Relaxed point defects in Ru3SeS5 (Pmn21)

Each is one defect in a periodic cell, named by the atoms that it adds and removes. Nearby atoms may have rearranged, and its site needn't be the most stable one. Unless it was free, the lattice is the bulk crystal's, which may come from another functional.

One Ru vacancy (Ru23S40Se8, charge +2), loosely relaxed in r2SCAN:
71
Lattice="0 9.2536 5.7084 0 9.2536 -5.7084 -10.8271 0 5.7084" pbc="T T T"
S -3.603 9.037 -3.541
Se 0.001 8.987 -3.529
Ru -1.834 10.436 -2.837
S -3.602 7.201 -2.177
S -3.592 11.844 -2.193
S -1.792 4.84 -0.696
S -9.023 9.488 -0.673
Se -5.391 9.518 -0.685
S -1.807 9.487 -0.675
S -1.901 14.217 -0.712
Ru -3.586 3.469 0.009
Ru -7.246 8.107 0.011
Ru -3.572 8.068 0.01
Ru -3.461 12.723 0.01
S -1.796 2.053 0.672
S -9.013 6.673 0.66
S -1.793 6.659 0.658
S -5.428 6.764 0.696
S -1.905 11.219 0.72
S -9.031 11.303 0.674
S -5.4 11.402 0.692
S -1.814 15.929 0.659
Se -0.001 13.576 2.075
Se -0.001 4.327 2.221
S -7.234 4.393 2.182
S -3.61 4.409 2.168
S -7.22 9.034 2.165
S -3.632 9.01 2.181
Se -0.002 8.981 2.171
S -3.589 13.649 2.184
S -7.209 13.662 2.162
Ru -5.406 1.209 2.816
Ru -8.994 5.769 2.843
Ru -5.419 5.822 2.811
Ru -5.419 10.463 2.814
Ru -1.831 15.03 2.844
Ru -5.405 15.077 2.815
Ru -1.851 5.805 2.861
Ru -8.988 10.43 2.875
Ru -1.857 10.415 2.862
Ru -8.972 15.048 2.865
S -7.204 2.575 3.532
S -10.823 7.106 3.536
S -7.224 7.197 3.527
S -3.638 7.23 3.518
S -7.233 11.845 3.511
S -3.623 11.831 3.535
S -7.19 16.483 3.515
S -10.824 11.741 3.572
S -9.028 4.839 5.014
Se -5.402 4.88 5.026
S -9.015 9.483 5.036
Se -5.439 9.518 5.022
S -1.799 9.491 5.033
Se -5.429 14.133 5.027
S -8.919 14.211 5.002
Ru -10.825 3.429 5.665
Ru -7.239 3.458 5.716
Ru -10.826 8.044 5.668
Ru -7.252 8.058 5.716
Ru -3.579 8.116 5.72
Ru -7.362 12.71 5.719
Ru -10.826 17.313 5.664
S -9.035 6.656 6.371
S -5.392 6.763 6.406
S -8.923 11.216 6.431
S -5.417 11.4 6.402
S -7.19 9.008 7.885
Ru -8.968 10.408 8.57
S -10.824 11.773 9.218
S -10.823 7.129 9.257

One Ru vacancy (Ru23S40Se8, charge +4), loosely relaxed in r2SCAN:
71
Lattice="0 9.2536 5.7084 0 9.2536 -5.7084 -10.8271 0 5.7084" pbc="T T T"
S -3.592 9.017 -3.55
Ru -1.855 10.446 -2.834
S -3.59 7.202 -2.169
S -3.586 11.861 -2.183
S -1.793 4.84 -0.694
S -9.02 9.494 -0.67
Se -5.387 9.524 -0.684
S -1.812 9.491 -0.663
S -1.919 14.225 -0.707
Ru -3.593 3.467 0.008
Ru -7.242 8.105 0.012
Ru -3.576 8.069 0.01
Ru -3.463 12.727 0.014
S -1.801 2.051 0.662
S -9.008 6.67 0.653
S -1.792 6.654 0.653
S -5.425 6.758 0.695
S -1.926 11.213 0.722
S -9.022 11.3 0.664
S -5.411 11.401 0.692
S -1.819 15.929 0.651
S -7.227 9 2.148
Se -0.001 13.591 2.083
S -7.214 13.667 2.149
Se 0.001 4.331 2.221
S -7.233 4.384 2.181
S -3.603 4.414 2.159
Se -10.825 8.99 2.182
S -3.634 9.009 2.182
Se -0.002 8.98 2.176
S -3.594 13.645 2.186
Ru -5.382 1.214 2.816
Ru -8.977 5.764 2.842
Ru -5.422 5.821 2.812
Ru -5.466 10.47 2.812
Ru -1.844 15.023 2.841
Ru -5.415 15.077 2.816
Ru -1.862 5.799 2.859
Ru -8.945 10.438 2.875
Ru -1.869 10.414 2.862
Ru -8.954 15.044 2.863
S -7.204 2.569 3.536
S -10.824 7.105 3.534
S -7.233 7.198 3.541
S -3.636 7.242 3.52
S -10.816 11.701 3.537
S -3.626 11.82 3.538
S 0 11.767 3.506
S -7.24 11.874 3.527
S -7.192 16.501 3.52
S -9.027 4.841 5.016
Se -5.405 4.885 5.025
S -9.006 9.489 5.047
Se -5.446 9.525 5.024
S -1.8 9.495 5.039
Se -5.426 14.137 5.027
S -8.899 14.222 5.006
Ru -10.823 3.431 5.662
Ru -7.235 3.46 5.714
Ru -10.824 8.039 5.671
Ru -7.249 8.061 5.716
Ru -3.584 8.116 5.721
Ru -7.36 12.712 5.723
Ru -10.823 17.317 5.666
S -9.033 6.651 6.366
S -5.394 6.759 6.405
S -8.905 11.21 6.433
S -5.412 11.398 6.405
S -7.191 9.006 7.885
Ru -8.956 10.409 8.57
S -10.824 7.124 9.257

One Ru vacancy (Ru23S40Se8, charge +3, atomic moments summing to 0.9 μB), loosely relaxed in r2SCAN:
71
Lattice="0 9.2536 5.7084 0 9.2536 -5.7084 -10.8271 0 5.7084" pbc="T T T"
S -3.595 9.026 -3.546
Se -0.003 8.989 -3.527
Ru -1.851 10.444 -2.834
S -3.599 7.202 -2.17
S -3.591 11.859 -2.19
S -1.796 4.842 -0.696
S -9.02 9.491 -0.667
Se -5.389 9.521 -0.686
S -1.812 9.487 -0.67
S -1.913 14.22 -0.709
Ru -3.587 3.463 0.007
Ru 0.001 8.044 -0.038
Ru -7.243 8.107 0.012
Ru -3.574 8.068 0.011
Ru -3.46 12.719 0.013
S -1.796 2.052 0.667
S -9.011 6.674 0.657
S -1.792 6.656 0.656
S -5.428 6.76 0.697
S -1.912 11.215 0.721
S -9.031 11.304 0.671
S -5.403 11.4 0.694
S -1.815 15.93 0.653
Se -0.001 13.588 2.081
Se -0.002 4.33 2.219
S -7.232 4.388 2.18
S -3.608 4.414 2.159
S -7.225 9.022 2.159
S -3.633 9.009 2.181
Se -0.001 8.982 2.174
S -3.589 13.644 2.183
S -7.212 13.664 2.157
Ru -5.391 1.211 2.813
Ru -8.983 5.767 2.842
Ru -5.421 5.822 2.814
Ru -5.433 10.464 2.814
Ru -1.841 15.03 2.839
Ru -5.403 15.076 2.813
Ru -1.858 5.805 2.863
Ru -8.973 10.431 2.875
Ru -1.863 10.414 2.861
Ru -8.966 15.047 2.864
S -7.203 2.571 3.533
S -10.823 7.104 3.537
S -7.228 7.199 3.536
S -3.638 7.236 3.52
S -3.623 11.826 3.534
S -7.237 11.855 3.515
S -7.19 16.486 3.517
S -10.822 11.722 3.554
S -9.025 4.84 5.016
Se -5.403 4.88 5.028
S -9.011 9.485 5.043
Se -5.44 9.521 5.023
S -1.801 9.494 5.036
Se -5.425 14.134 5.027
S -8.911 14.218 5.003
Ru -10.826 3.432 5.661
Ru -7.237 3.455 5.715
Ru -7.25 8.06 5.719
Ru -3.581 8.116 5.721
Ru -7.365 12.713 5.719
Ru -10.825 17.317 5.663
S -9.035 6.654 6.368
S -5.391 6.761 6.404
S -8.913 11.212 6.435
S -5.417 11.401 6.402
S -7.188 9.006 7.887
Ru -8.96 10.404 8.573
S -10.822 11.77 9.215
S -10.822 7.127 9.257

One Ru vacancy (Ru23S40Se8, charge +1, atomic moments summing to 0.9 μB), loosely relaxed in r2SCAN:
71
Lattice="0 9.2536 5.7084 0 9.2536 -5.7084 -10.8271 0 5.7084" pbc="T T T"
S -3.6 9.039 -3.536
Se -0.002 8.989 -3.535
Ru -1.833 10.436 -2.842
S -3.6 7.198 -2.179
S -3.592 11.845 -2.19
S -1.79 4.842 -0.698
S -9.023 9.488 -0.676
Se -5.392 9.517 -0.686
S -1.808 9.488 -0.668
S -1.866 14.206 -0.7
Ru -3.581 3.467 0.006
Ru 0.001 8.039 -0.04
Ru -7.246 8.108 0.013
Ru -3.573 8.065 0.008
Ru -3.475 12.718 0.012
S -1.793 2.052 0.677
S -9.014 6.671 0.659
S -1.794 6.659 0.666
S -5.428 6.763 0.695
S -1.865 11.221 0.705
S -9.033 11.304 0.679
S -5.399 11.402 0.692
S -1.814 15.926 0.652
Se -0.003 4.325 2.218
S -7.233 4.397 2.179
S -3.612 4.415 2.165
S -7.22 9.035 2.169
S -3.628 9.014 2.177
Se -0.002 8.982 2.168
S -7.208 13.665 2.163
S -3.589 13.652 2.179
Ru -5.406 1.211 2.813
Ru -5.417 5.826 2.813
Ru -5.418 10.463 2.812
Ru -5.407 15.08 2.812
Ru -8.997 5.771 2.854
Ru -1.853 5.811 2.866
Ru -8.991 10.426 2.866
Ru -1.857 10.405 2.861
Ru -1.826 15.031 2.85
Ru -8.973 15.052 2.866
S -7.206 2.571 3.53
S -10.824 7.105 3.538
S -7.225 7.196 3.529
S -3.632 7.228 3.522
S -7.235 11.841 3.516
S -3.62 11.826 3.531
S -7.195 16.478 3.519
S -10.821 11.75 3.58
S -9.032 4.84 5.015
Se -5.396 4.878 5.025
S -9.016 9.485 5.04
Se -5.437 9.519 5.022
S -1.798 9.49 5.028
Se -5.432 14.129 5.024
S -8.951 14.208 5.01
Ru -10.826 3.427 5.666
Ru -7.242 3.461 5.715
Ru -7.252 8.062 5.718
Ru -3.579 8.12 5.723
Ru -7.358 12.713 5.719
Ru -10.826 17.314 5.66
S -9.032 6.658 6.378
S -5.392 6.765 6.402
S -8.954 11.214 6.42
S -5.422 11.405 6.4
Se -10.824 13.57 7.778
S -7.193 9.013 7.886
Ru -8.969 10.4 8.572
S -10.824 11.778 9.221
S -10.824 7.128 9.255

One Ru vacancy (Ru23S40Se8, charge -1, atomic moments summing to 0.9 μB), relaxed in r2SCAN:
71
Lattice="0 9.2536 5.7084 0 9.2536 -5.7084 -10.8271 0 5.7084" pbc="T T T"
S -3.606 9.04 -3.539
Ru -1.831 10.424 -2.858
S 0.001 7.104 -2.162
S -3.604 7.193 -2.18
S -3.589 11.837 -2.182
S -1.79 4.839 -0.695
S -9.028 9.477 -0.684
Se -5.399 9.516 -0.686
S -1.813 9.497 -0.66
S -1.814 14.19 -0.681
Ru -3.58 3.462 0.007
Ru -7.245 8.107 0.016
Ru -3.577 8.07 0.005
Ru -3.509 12.716 0.009
Ru 0.001 17.312 -0.05
S -9.011 6.66 0.649
S -1.813 15.913 0.649
S -1.793 2.053 0.681
S -1.791 6.672 0.672
S -5.422 6.766 0.696
S -1.808 11.231 0.683
S -9.031 11.307 0.679
S -5.394 11.404 0.694
S -7.237 4.401 2.17
S -3.611 4.419 2.163
Se -10.825 8.99 2.168
S -7.218 9.04 2.17
S -3.626 9.024 2.171
S -7.215 13.673 2.164
S -3.587 13.654 2.168
Ru -5.407 1.212 2.816
Ru -5.418 5.823 2.81
Ru -8.993 10.426 2.85
Ru -5.417 10.466 2.816
Ru -5.406 15.074 2.809
Ru -9.004 5.78 2.867
Ru -1.855 5.815 2.862
Ru -1.861 10.392 2.865
Ru -1.821 15.032 2.867
Ru -8.969 15.071 2.862
S -7.208 2.567 3.534
S 0 7.124 3.546
S -7.221 7.193 3.53
S -3.627 7.215 3.524
S -7.234 11.837 3.527
S -3.614 11.82 3.533
S 0.001 11.779 3.519
S -7.195 16.469 3.525
S -10.825 11.762 3.58
S -9.034 4.839 5.013
Se -5.392 4.878 5.023
S -9.012 9.498 5.047
Se -5.424 9.516 5.022
S -1.798 9.477 5.025
Se -5.431 14.13 5.023
S -9.007 14.192 5.026
Ru -10.826 3.425 5.669
Ru -7.243 3.464 5.716
Ru -10.826 8.044 5.672
Ru -7.248 8.073 5.714
Ru -3.579 8.105 5.724
Ru -7.317 12.717 5.719
S -9.033 6.672 6.379
S -5.404 6.766 6.404
S -9.012 11.23 6.392
S -5.431 11.404 6.403
Se -10.825 13.563 7.781
Se -10.825 4.329 7.923
Se -10.825 8.99 7.877
S -7.199 9.024 7.881
Ru -8.963 10.395 8.574

One Se vacancy (Ru24S40Se7, charge -2), loosely relaxed in r2SCAN:
71
Lattice="0 9.2536 5.7084 0 9.2536 -5.7084 -10.8271 0 5.7084" pbc="T T T"
Se -0.006 9.025 -3.554
S -3.603 9.053 -3.557
Ru -1.845 10.426 -2.839
S -3.632 7.19 -2.172
S -3.615 11.804 -2.169
S -1.785 4.851 -0.668
S -9.028 9.452 -0.694
Se -5.424 9.493 -0.697
S -1.791 9.478 -0.704
S -1.782 14.081 -0.707
Ru 0 17.287 -0.054
Ru -0.002 3.43 -0.04
Ru -3.575 3.47 0.016
Ru -7.267 8.062 -0.004
Ru -3.57 8.091 0.006
Ru 0 8.056 -0.049
Ru -3.568 12.715 0.005
Ru -0.001 12.687 -0.032
S -1.773 2.128 0.724
S -9.038 6.668 0.687
S -1.776 6.676 0.677
S -5.406 6.771 0.704
S -1.782 11.314 0.676
S -9.059 11.38 0.726
S -5.411 11.394 0.696
S -1.795 15.925 0.683
S -7.221 9.05 2.149
S -7.212 4.41 2.164
S -3.582 4.4 2.164
S -3.598 9.043 2.151
Se -0.002 8.992 2.168
Se -0.006 13.632 2.16
S -7.244 13.651 2.161
S -3.611 13.666 2.168
Ru -5.419 1.195 2.813
Ru -5.382 5.82 2.82
Ru -5.41 10.451 2.814
Ru -5.446 15.073 2.818
Ru -8.983 5.788 2.872
Ru -1.802 5.793 2.86
Ru -8.985 10.415 2.868
Ru -1.834 10.42 2.868
Ru -9.026 15.037 2.862
Ru -1.846 15.057 2.871
S -10.825 11.897 3.431
S -7.219 2.56 3.541
S -10.823 7.117 3.547
S -3.557 7.147 3.53
S -7.202 7.185 3.532
S -7.22 11.801 3.536
S -3.611 11.816 3.544
S -7.272 16.398 3.528
S -9.041 4.848 5.046
Se -5.411 4.873 5.02
S -9.036 9.476 5.006
Se -5.411 9.493 5.011
S -1.797 9.456 5.012
S -9.043 14.078 5.005
Se -5.424 14.127 5.018
Ru -7.253 3.459 5.724
Ru -7.26 8.082 5.711
Ru -3.562 8.073 5.705
Ru -7.26 12.704 5.713
S -9.055 6.674 6.389
S -5.418 6.773 6.412
S -9.05 11.311 6.388
S -5.411 11.394 6.404
S -7.23 9.039 7.855
Ru -8.993 10.413 8.579
S -10.825 7.054 9.249
S -10.826 11.748 9.321

One Se vacancy (Ru24S40Se7, charge -1, atomic moments summing to 0.7 μB), loosely relaxed in r2SCAN:
71
Lattice="0 9.2536 5.7084 0 9.2536 -5.7084 -10.8271 0 5.7084" pbc="T T T"
S -3.602 9.04 -3.548
Se -0.002 9.019 -3.543
Ru -1.845 10.429 -2.85
S 0.001 11.941 -2.313
S -0.001 7.121 -2.16
S -3.627 7.194 -2.177
S -3.616 11.811 -2.178
S -1.795 4.847 -0.675
S -9.028 9.464 -0.688
Se -5.415 9.495 -0.693
S -1.791 9.485 -0.702
S -1.794 14.089 -0.696
Ru -0.001 3.433 -0.023
Ru -3.572 3.456 0.013
Ru -7.264 8.071 -0.001
Ru -3.566 8.085 0.008
Ru -0.001 8.058 -0.045
Ru -3.571 12.709 0.006
Ru -0.001 12.698 -0.039
Ru -0.001 17.298 -0.046
S -1.787 2.079 0.696
S -9.035 6.67 0.682
S -1.769 6.665 0.683
S -5.404 6.764 0.701
S -9.041 11.332 0.698
S -1.778 11.31 0.669
S -5.414 11.387 0.695
S -1.795 15.924 0.681
S -7.215 4.406 2.164
S -3.582 4.389 2.169
S -7.224 9.039 2.16
S -3.588 9.037 2.155
Se -0.002 8.994 2.173
S -7.244 13.643 2.169
Se 0 13.627 2.162
S -3.616 13.66 2.165
Ru -5.419 1.187 2.81
Ru -5.383 5.819 2.817
Ru -5.41 10.441 2.811
Ru -5.446 15.077 2.82
Ru -8.983 5.792 2.867
Ru -1.808 5.796 2.876
Ru -8.984 10.424 2.858
Ru -1.834 10.431 2.873
Ru -9.021 15.045 2.875
Ru -1.846 15.045 2.866
S -7.211 2.567 3.538
S -3.563 7.148 3.528
S 0.001 7.071 3.549
S -7.199 7.192 3.531
S -7.215 11.81 3.529
S -3.619 11.821 3.538
S -7.269 16.401 3.528
S 0 11.755 3.622
S -9.034 4.847 5.034
Se -5.41 4.878 5.025
S -9.037 9.484 5.007
Se -5.415 9.495 5.016
S -1.801 9.464 5.018
S -9.034 14.089 5.013
Se -5.419 14.131 5.025
Ru -7.257 3.455 5.721
Ru -7.262 8.083 5.716
Ru -3.565 8.072 5.707
Ru -7.259 12.708 5.713
S -9.061 6.665 6.391
S -5.424 6.764 6.41
S -9.051 11.31 6.379
S -5.415 11.387 6.404
S -7.24 9.036 7.863
Ru -8.995 10.428 8.582

One Se vacancy (Ru24S40Se7, charge -3, atomic moments summing to 0.7 μB), loosely relaxed in r2SCAN:
71
Lattice="0 9.2536 5.7084 0 9.2536 -5.7084 -10.8271 0 5.7084" pbc="T T T"
Se -0.005 9.032 -3.555
S -3.604 9.059 -3.555
Ru -1.844 10.42 -2.832
S -3.63 7.177 -2.165
S -3.613 11.797 -2.164
S -1.78 4.826 -0.685
S -9.027 9.439 -0.7
Se -5.421 9.484 -0.702
S -1.788 9.465 -0.712
S -1.782 14.068 -0.717
Ru -0.001 3.408 -0.056
Ru -0.001 17.291 -0.05
Ru -3.575 3.47 0.015
Ru -7.262 8.067 0.006
Ru -3.567 8.093 0.009
Ru -0.001 8.052 -0.049
Ru -3.568 12.713 0.004
Ru -0.001 12.689 -0.04
S -1.773 2.138 0.732
S -9.037 6.684 0.692
S -1.777 6.688 0.696
S -5.404 6.779 0.706
S -1.783 11.322 0.679
S -9.06 11.388 0.735
S -5.413 11.405 0.702
S -1.797 15.942 0.688
S -3.6 9.051 2.149
S -7.21 4.422 2.153
S -3.578 4.42 2.154
Se -0.004 9.002 2.159
S -7.22 9.057 2.151
Se -0.006 13.636 2.15
S -7.249 13.671 2.15
S -3.612 13.679 2.157
Ru -5.419 1.195 2.812
Ru -5.386 5.822 2.818
Ru -5.41 10.451 2.813
Ru -5.442 15.073 2.816
Ru -8.983 5.783 2.865
Ru -1.804 5.816 2.871
Ru -8.985 10.408 2.876
Ru -1.835 10.42 2.865
Ru -9.024 15.062 2.873
Ru -1.846 15.053 2.865
S -10.825 11.895 3.423
S -3.572 7.147 3.542
S -7.205 7.173 3.539
S -7.221 11.794 3.54
S -7.257 16.398 3.54
S -7.222 2.544 3.55
S -10.823 7.101 3.553
S -3.609 11.8 3.554
S -9.045 4.823 5.028
Se -5.412 4.866 5.014
S -1.797 9.444 5.004
S -9.038 9.462 5
Se -5.416 9.484 5.006
S -9.042 14.065 4.995
Se -5.424 14.12 5.014
Ru -7.254 3.458 5.722
Ru -7.262 8.081 5.715
Ru -3.567 8.08 5.714
Ru -7.26 12.701 5.712
S -9.056 6.685 6.408
S -5.418 6.78 6.414
S -9.05 11.318 6.391
S -5.408 11.404 6.41
S -7.226 9.047 7.853
Ru -8.993 10.409 8.576
S -10.826 7.053 9.256
S -10.825 11.738 9.313

One S vacancy (Ru24S39Se8, charge +2), loosely relaxed in r2SCAN:
71
Lattice="0 9.2536 5.7084 0 9.2536 -5.7084 -10.8271 0 5.7084" pbc="T T T"
S -3.626 9.043 -3.551
Se -0.011 8.969 -3.538
Ru -1.832 10.419 -2.85
S -0.028 7.118 -2.161
S -3.633 7.181 -2.167
S -3.613 11.835 -2.178
S -1.773 4.832 -0.675
S -9.029 9.406 -0.712
Se -5.422 9.517 -0.679
S -1.808 9.468 -0.689
S -1.817 14.09 -0.679
Ru -3.533 3.463 0.017
Ru -7.248 8.079 0.013
Ru -3.574 8.082 0.013
Ru -3.622 12.708 0.01
Ru -0.012 12.674 -0.039
S -1.768 2.061 0.679
S -9.027 6.656 0.671
S -1.773 6.666 0.682
S -5.395 6.758 0.718
S -9.045 11.156 0.716
S -1.814 11.297 0.673
S -5.454 11.404 0.697
S -1.821 15.914 0.679
S -7.221 4.434 2.146
S -3.609 4.404 2.181
S -7.204 9.029 2.182
S -3.62 9.036 2.178
S -3.637 13.636 2.182
Se -0.006 13.618 2.165
Ru -5.411 1.218 2.826
Ru -5.427 5.819 2.833
Ru -5.426 10.473 2.801
Ru -8.995 5.808 2.863
Ru -1.81 5.783 2.862
Ru -8.994 10.401 2.854
Ru -1.845 10.407 2.87
Ru -1.861 15.033 2.876
Ru -8.968 15.079 2.911
Ru -5.386 15.148 2.86
S -7.232 12.028 3.394
S -7.252 2.564 3.53
S -7.205 7.232 3.53
S -3.602 7.191 3.534
S -3.625 11.832 3.525
S -7.189 16.447 3.547
S -10.817 11.732 3.556
S -9.026 4.936 4.95
Se -5.473 4.852 5.044
S -9.017 9.5 5.022
Se -5.409 9.541 5.013
S -1.789 9.461 5.015
S -9.033 14.103 5.042
Se -5.392 14.145 5.039
Ru -7.484 3.399 5.642
Ru -10.625 3.409 5.66
Ru -10.821 8.044 5.668
Ru -7.25 8.102 5.727
Ru -3.576 8.084 5.718
Ru -7.252 12.744 5.733
Ru -10.822 17.276 5.655
S -8.987 6.705 6.429
S -5.446 6.768 6.426
S -9.016 11.313 6.371
S -5.414 11.409 6.401
Se -10.756 4.35 7.895
Se -10.824 8.983 7.87
S -7.201 9.04 7.88
Ru -8.988 10.408 8.568
S -10.792 7.078 9.249
S -10.799 11.731 9.244

One S vacancy (Ru24S39Se8, charge +4), loosely relaxed in r2SCAN:
71
Lattice="0 9.2536 5.7084 0 9.2536 -5.7084 -10.8271 0 5.7084" pbc="T T T"
S -3.61 9.046 -3.547
Ru -1.792 10.421 -2.847
S -0.01 7.134 -2.166
S -3.619 7.191 -2.165
S -3.602 11.832 -2.18
S -1.769 4.832 -0.675
S -9.021 9.404 -0.721
Se -5.425 9.517 -0.682
S -1.803 9.474 -0.682
S -1.821 14.083 -0.676
Ru -3.542 3.451 0.013
Ru -7.245 8.063 0.009
Ru -3.581 8.095 0.018
Ru -3.621 12.703 0.017
S -1.763 2.058 0.672
S -9.033 6.642 0.666
S -5.384 6.746 0.718
S -1.768 6.666 0.681
S -8.998 11.158 0.682
S -1.815 11.288 0.667
S -5.514 11.417 0.676
S -1.825 15.921 0.68
S -7.216 8.919 2.134
S -7.222 4.414 2.16
S -3.599 4.395 2.18
Se -10.793 8.999 2.175
S -3.647 9.039 2.183
Se -0.011 8.984 2.163
S -3.647 13.624 2.184
Se -0.017 13.613 2.163
Ru -5.402 1.217 2.824
Ru -5.423 5.813 2.835
Ru -5.688 10.496 2.81
Ru -9 5.806 2.863
Ru -1.812 5.779 2.862
Ru -8.775 10.421 2.858
Ru -1.885 10.405 2.87
Ru -1.859 15.039 2.873
Ru -8.978 15.081 2.914
Ru -5.369 15.151 2.861
S -7.243 12.167 3.445
S -7.251 2.564 3.51
S -3.616 7.198 3.535
S -3.655 11.82 3.527
S -7.183 16.452 3.53
S -7.203 7.186 3.558
S -10.783 11.72 3.553
S -9.041 4.942 4.949
Se -5.46 4.855 5.047
S -8.977 9.503 5.04
Se -5.446 9.542 5.029
S -1.79 9.471 5.021
Se -5.379 14.158 5.047
S -9.044 14.121 5.053
Ru -7.483 3.41 5.605
Ru -10.627 3.399 5.664
Ru -10.819 8.046 5.663
Ru -7.251 8.088 5.739
Ru -3.573 8.088 5.709
Ru -10.825 12.66 5.667
Ru -7.254 12.75 5.725
Ru -10.81 17.292 5.659
S -8.996 6.694 6.429
S -5.436 6.76 6.425
S -9.012 11.307 6.378
S -5.417 11.408 6.405
Se -10.747 4.343 7.897
S -7.201 9.031 7.89
Ru -8.996 10.405 8.566
S -10.812 11.727 9.241
S -10.806 7.082 9.252

One S vacancy (Ru24S39Se8, charge -2), loosely relaxed in r2SCAN:
71
Lattice="0 9.2536 5.7084 0 9.2536 -5.7084 -10.8271 0 5.7084" pbc="T T T"
S -3.57 9.077 -3.549
Se 0 9.058 -3.538
Ru -1.853 10.423 -2.859
S -3.61 7.195 -2.158
S -3.607 11.835 -2.172
S -1.776 4.837 -0.684
S -9.021 9.475 -0.7
Se -5.414 9.502 -0.695
S -1.788 9.478 -0.696
S -1.779 14.041 -0.722
Ru -3.57 3.471 0.01
Ru -7.264 8.094 0.021
Ru -3.567 8.09 0.014
Ru 0 8.058 -0.033
Ru -3.575 12.715 0.007
Ru 0.001 12.718 -0.007
S -1.794 2.07 0.681
S -9.036 6.702 0.693
S -1.78 6.674 0.695
S -5.412 6.787 0.71
S -9.033 11.321 0.684
S -1.776 11.312 0.656
S -5.416 11.408 0.698
S -1.792 15.959 0.691
Se 0 13.627 2.144
S -7.221 4.426 2.154
S -3.6 4.436 2.158
Se 0 8.994 2.172
S -7.256 9.077 2.157
S -3.616 9.054 2.157
S -7.221 13.688 2.154
S -3.602 13.681 2.157
Se -0.001 4.135 2.336
Ru -5.391 1.202 2.805
Ru -5.411 5.831 2.813
Ru -5.435 10.456 2.803
Ru -5.414 15.085 2.814
Ru -8.988 5.805 2.869
Ru -1.832 5.797 2.863
Ru -8.975 10.419 2.853
Ru -1.842 10.421 2.856
Ru -8.992 15.044 2.862
Ru -1.836 15.064 2.868
S -7.209 2.571 3.527
S -7.217 7.195 3.547
S -3.601 7.184 3.54
S -7.22 11.834 3.532
S -3.618 11.826 3.53
S -7.226 16.437 3.537
S -10.824 7.12 3.556
S -9.046 4.836 5.027
Se -5.412 4.888 5.024
S -9.034 9.475 5.016
Se -5.417 9.503 5.012
S -1.801 9.476 5.007
S -9.043 14.037 4.988
Se -5.418 14.142 5.024
Ru -10.826 3.416 5.667
Ru -7.256 3.462 5.716
Ru -7.256 8.082 5.722
Ru -3.563 8.103 5.729
Ru -7.248 12.706 5.714
Ru -10.826 17.33 5.673
S -9.048 6.673 6.404
S -5.407 6.786 6.42
S -9.051 11.312 6.366
S -5.404 11.407 6.407
S -7.209 9.053 7.863
Ru -8.985 10.417 8.565
S -10.823 7.076 9.271
S -10.826 11.729 9.274

One S vacancy (Ru24S39Se8, charge -4), loosely relaxed in r2SCAN:
71
Lattice="0 9.2536 5.7084 0 9.2536 -5.7084 -10.8271 0 5.7084" pbc="T T T"
Se 0.001 9.008 -3.554
S -3.612 9.053 -3.555
Ru -1.843 10.423 -2.845
S -3.633 7.159 -2.155
S -0.003 7.083 -2.147
S -3.627 11.794 -2.148
S -1.806 4.816 -0.705
S -9.03 9.431 -0.703
S -1.794 9.427 -0.716
Se -5.409 9.495 -0.688
S -1.797 14.066 -0.706
Ru -0.007 3.425 -0.037
Ru -3.586 3.465 0.001
Ru -7.252 8.076 0.006
Ru -3.566 8.083 0.012
Ru -3.577 12.719 0.013
Ru -0.002 17.296 -0.042
S -1.801 2.092 0.701
S -9.033 6.698 0.698
S -1.787 6.695 0.691
S -5.407 6.779 0.713
S -1.8 11.343 0.697
S -9.008 11.367 0.72
S -5.448 11.453 0.737
S -1.804 15.949 0.69
S -7.212 4.435 2.146
S -3.612 4.438 2.149
S -7.212 9.075 2.149
S -3.616 9.059 2.149
S -3.649 13.696 2.149
Se -0.004 13.637 2.155
Ru -5.414 1.197 2.811
Ru -5.41 5.823 2.823
Ru -5.411 10.427 2.821
Ru -5.437 15.162 2.83
Ru -8.988 5.783 2.868
Ru -1.821 5.786 2.864
Ru -8.988 10.382 2.881
Ru -1.838 10.417 2.861
Ru -1.857 15.044 2.864
Ru -8.947 15.11 2.88
S -3.611 7.17 3.548
S -3.628 11.792 3.544
S -7.221 11.912 3.458
S -7.206 16.405 3.54
S -7.209 2.55 3.571
S -7.21 7.169 3.552
S -10.813 11.712 3.558
S -9.021 4.799 5.004
Se -5.438 4.861 5.03
S -9.02 9.447 4.995
S -1.802 9.429 4.992
Se -5.421 9.503 5.005
S -9 14.066 4.99
Se -5.446 14.116 4.988
Ru -7.266 3.412 5.657
Ru -10.819 8.046 5.669
Ru -7.254 8.092 5.713
Ru -3.577 8.086 5.72
Ru -10.819 12.68 5.66
Ru -7.258 12.712 5.748
S -8.999 6.701 6.431
S -5.432 6.797 6.435
S -9.021 11.326 6.4
S -5.423 11.411 6.413
Se -10.778 4.394 7.865
Se -10.821 8.999 7.867
S -7.215 9.075 7.852
Ru -8.986 10.419 8.573
S -10.8 7.065 9.274
S -10.823 11.711 9.279
